Relaxed structures from a DFT study of these cases:
- Al (Fm-3m)
- pseudomorphic Al on Pt(111)

They can include metastable forms and reference structures, such as a clean host or a free molecule. Learned potentials proposed many of the starting structures, and made any amorphous part.

Whole layers (AlPt8), relaxed in r2SCAN+rVV10 with the first 2 atoms held:
9
Lattice="2.7759 0 0 1.3879 2.404 0 0 0 37.9" pbc="T T F"
Pt 1.388 0.801 2
Pt 2.776 1.603 4.266
Pt 0.003 0.002 6.52
Pt 1.394 0.805 8.779
Pt 2.785 1.608 11.041
Pt 0.011 0.006 13.309
Pt 1.401 0.809 15.598
Pt 2.79 1.611 17.973
Al 0.014 0.008 20.018

Whole layers (AlPt8), relaxed in r2SCAN+rVV10 with the first 2 atoms held:
9
Lattice="2.7759 0 0 1.3879 2.404 0 0 0 37.9" pbc="T T F"
Pt 1.388 0.801 2
Pt 2.776 1.603 4.266
Pt 0.001 0.001 6.52
Pt 1.389 0.804 8.778
Pt 2.778 1.606 11.041
Pt 2.778 0.004 13.309
Pt 1.391 0.807 15.595
Pt 2.779 1.608 17.965
Al 1.391 0.807 20.003

Whole layers (AlPt8), relaxed in PBEsol with the first 2 atoms held:
9
Lattice="2.7707 0 0 1.3854 2.3995 0 0 0 37.8295" pbc="T T F"
Pt 1.385 0.8 1.996
Pt 2.771 1.6 4.259
Pt 4.155 2.399 6.508
Pt 1.383 0.798 8.762
Pt 2.767 1.597 11.021
Pt 4.151 2.397 13.284
Pt 1.38 0.796 15.564
Pt 2.765 1.596 17.927
Al 4.15 2.396 19.981

Whole layers (AlPt8), relaxed in rev-vdW-DF2 with the first 2 atoms held:
9
Lattice="2.7964 0 0 1.3982 2.4218 0 0 0 38.1801" pbc="T T F"
Pt 1.398 0.807 2.015
Pt 2.796 1.615 4.298
Pt 0.001 0.001 6.568
Pt 1.401 0.809 8.844
Pt 2.8 1.617 11.123
Pt 0.005 0.003 13.407
Pt 1.404 0.811 15.71
Pt 2.803 1.619 18.099
Al 0.007 0.004 20.157

Whole layers (AlPt8), relaxed in RPBE with the first 2 atoms held:
9
Lattice="2.8235 0 0 1.4117 2.4452 0 0 0 38.5496" pbc="T T F"
Pt 1.412 0.815 2.034
Pt 2.823 1.63 4.34
Pt 0.002 0.001 6.631
Pt 1.415 0.817 8.927
Pt 2.828 1.633 11.229
Pt 0.006 0.003 13.535
Pt 1.418 0.819 15.861
Pt 2.831 1.635 18.28
Al 0.007 0.005 20.347

Whole layers (Al2Pt8), relaxed in r2SCAN+rVV10 with the first 2 atoms held:
10
Lattice="2.7759 0 0 1.3879 2.404 0 0 0 37.9" pbc="T T F"
Pt 1.388 0.801 2
Pt 2.776 1.603 4.266
Pt 4.163 2.404 6.521
Pt 1.386 0.801 8.78
Pt 2.773 1.602 11.044
Pt 4.16 2.403 13.315
Pt 1.384 0.8 15.604
Pt 2.772 1.601 17.98
Al 4.16 2.402 19.944
Al 1.384 0.8 22.257

Whole layers (Al2Pt8), relaxed in r2SCAN+rVV10 with the first 2 atoms held:
10
Lattice="2.7759 0 0 1.3879 2.404 0 0 0 37.9" pbc="T T F"
Pt 1.388 0.801 2
Pt 2.776 1.603 4.266
Pt 2.774 0.003 6.521
Pt 1.385 0.808 8.78
Pt 2.771 1.612 11.045
Pt 2.77 0.011 13.316
Pt 1.382 0.813 15.604
Pt 2.771 1.615 17.988
Al 2.77 0.012 19.956
Al 2.77 1.615 22.289

Whole layers (Al2Pt8), relaxed in PBEsol with the first 2 atoms held:
10
Lattice="2.7707 0 0 1.3854 2.3995 0 0 0 37.8295" pbc="T T F"
Pt 1.385 0.8 1.996
Pt 2.771 1.6 4.259
Pt 0.005 0.001 6.51
Pt 1.395 0.802 8.765
Pt 2.785 1.602 11.027
Pt 0.017 0.003 13.292
Pt 1.404 0.804 15.572
Pt 2.791 1.604 17.939
Al 0.02 0.004 19.913
Al 1.405 0.804 22.241

Whole layers (Al2Pt8), relaxed in rev-vdW-DF2 with the first 2 atoms held:
10
Lattice="2.7964 0 0 1.3982 2.4218 0 0 0 38.1801" pbc="T T F"
Pt 1.398 0.807 2.015
Pt 2.796 1.615 4.298
Pt 0.006 0.002 6.571
Pt 1.409 0.81 8.848
Pt 2.811 1.618 11.129
Pt 0.017 0.005 13.416
Pt 1.417 0.813 15.72
Pt 2.817 1.62 18.112
Al 0.02 0.006 20.084
Al 1.418 0.813 22.43

Whole layers (Al2Pt8), relaxed in RPBE with the first 2 atoms held:
10
Lattice="2.8235 0 0 1.4117 2.4452 0 0 0 38.5496" pbc="T T F"
Pt 1.412 0.815 2.034
Pt 2.823 1.63 4.34
Pt 0.002 0.001 6.632
Pt 1.416 0.816 8.929
Pt 2.829 1.631 11.232
Pt 0.007 0.002 13.541
Pt 1.419 0.817 15.867
Pt 2.831 1.632 18.29
Al 0.008 0.002 20.274
Al 1.419 0.817 22.633

Whole layers (Al3Pt8), relaxed in r2SCAN+rVV10 with the first 2 atoms held:
11
Lattice="2.7759 0 0 1.3879 2.404 0 0 0 37.9" pbc="T T F"
Pt 1.388 0.801 2
Pt 2.776 1.603 4.266
Pt 4.162 2.401 6.521
Pt 1.384 0.796 8.78
Pt 2.771 1.596 11.045
Pt 4.157 2.396 13.315
Pt 1.38 0.792 15.603
Pt 2.767 1.592 17.979
Al 4.155 2.393 19.929
Al 1.379 0.791 22.182
Al 2.767 1.592 24.493

Whole layers (Al3Pt8), relaxed in r2SCAN+rVV10 with the first 2 atoms held:
11
Lattice="2.7759 0 0 1.3879 2.404 0 0 0 37.9" pbc="T T F"
Pt 1.388 0.801 2
Pt 2.776 1.603 4.266
Pt 1.389 2.402 6.521
Pt 1.39 0.797 8.779
Pt 2.779 1.596 11.043
Pt 1.391 2.396 13.313
Pt 1.391 0.793 15.6
Pt 2.78 1.593 17.974
Al 1.392 2.395 19.927
Al 1.392 0.792 22.193
Al 1.392 2.395 24.523

Whole layers (Al3Pt8), relaxed in PBEsol with the first 2 atoms held:
11
Lattice="2.7707 0 0 1.3854 2.3995 0 0 0 37.8295" pbc="T T F"
Pt 1.385 0.8 1.996
Pt 2.771 1.6 4.259
Pt 0.004 0.004 6.509
Pt 1.393 0.809 8.764
Pt 2.781 1.612 11.024
Pt 0.013 0.015 13.289
Pt 1.4 0.816 15.568
Pt 2.786 1.617 17.931
Al 0.015 0.017 19.896
Al 1.401 0.817 22.171
Al 2.787 1.617 24.511

Whole layers (Al3Pt8), relaxed in rev-vdW-DF2 with the first 2 atoms held:
11
Lattice="2.7964 0 0 1.3982 2.4218 0 0 0 38.1801" pbc="T T F"
Pt 1.398 0.807 2.015
Pt 2.796 1.615 4.298
Pt 1.397 2.421 6.569
Pt 1.396 0.805 8.844
Pt 2.794 1.611 11.125
Pt 4.191 2.418 13.411
Pt 1.394 0.802 15.713
Pt 2.791 1.608 18.103
Al 4.189 2.415 20.062
Al 1.392 0.8 22.338
Al 2.79 1.607 24.692

Whole layers (Al3Pt8), relaxed in RPBE with the first 2 atoms held:
11
Lattice="2.8235 0 0 1.4117 2.4452 0 0 0 38.5496" pbc="T T F"
Pt 1.412 0.815 2.034
Pt 2.823 1.63 4.34
Pt 0.002 0.002 6.632
Pt 1.415 0.82 8.93
Pt 2.827 1.635 11.233
Pt 0.003 0.005 13.542
Pt 1.414 0.819 15.867
Pt 2.823 1.631 18.288
Al 4.233 2.444 20.257
Al 1.407 0.811 22.545
Al 2.818 1.625 24.9

Whole layers (AlPt8), relaxed in r2SCAN+rVV10 with the first 2 atoms held:
9
Lattice="2.7759 0 0 1.3879 2.404 0 0 0 37.9" pbc="T T F"
Pt 1.388 0.801 2
Pt 2.776 1.603 4.266
Pt 0 0 6.52
Pt 1.387 0.801 8.776
Pt 2.775 1.602 11.046
Pt 4.162 2.403 13.336
Pt 1.386 0.8 15.715
Al 2.774 1.602 17.634
Pt 4.162 2.403 19.561

Whole layers (AlPt8), relaxed in r2SCAN+rVV10 with the first 2 atoms held:
9
Lattice="2.7759 0 0 1.3879 2.404 0 0 0 37.9" pbc="T T F"
Pt 1.388 0.801 2
Pt 2.776 1.603 4.266
Pt 4.163 2.403 6.521
Pt 1.387 0.8 8.779
Pt 2.774 1.601 11.05
Pt 4.162 2.402 13.341
Pt 1.385 0.8 15.722
Al 2.774 1.601 17.643
Pt 1.386 0.8 19.568

Whole layers (AlPt8), relaxed in PBEsol with the first 2 atoms held:
9
Lattice="2.7707 0 0 1.3854 2.3995 0 0 0 37.8295" pbc="T T F"
Pt 1.385 0.8 1.996
Pt 2.771 1.6 4.259
Pt 0 0 6.508
Pt 1.386 0.8 8.761
Pt 2.771 1.6 11.027
Pt 0 0.001 13.31
Pt 1.386 0.801 15.676
Al 2.771 1.601 17.607
Pt 0.001 0.001 19.545

Whole layers (AlPt8), relaxed in rev-vdW-DF2 with the first 2 atoms held:
9
Lattice="2.7964 0 0 1.3982 2.4218 0 0 0 38.1801" pbc="T T F"
Pt 1.398 0.807 2.015
Pt 2.796 1.615 4.298
Pt 0 0 6.569
Pt 1.398 0.807 8.844
Pt 2.796 1.614 11.13
Pt 2.796 0 13.436
Pt 1.398 0.807 15.827
Al 2.796 1.614 17.753
Pt 4.194 2.421 19.689

Whole layers (AlPt8), relaxed in RPBE with the first 2 atoms held:
9
Lattice="2.8235 0 0 1.4117 2.4452 0 0 0 38.5496" pbc="T T F"
Pt 1.412 0.815 2.034
Pt 2.823 1.63 4.34
Pt 0 0 6.632
Pt 1.411 0.815 8.927
Pt 2.823 1.63 11.235
Pt 0 0 13.566
Pt 1.411 0.815 15.992
Al 2.823 1.63 17.934
Pt 1.411 2.445 19.887
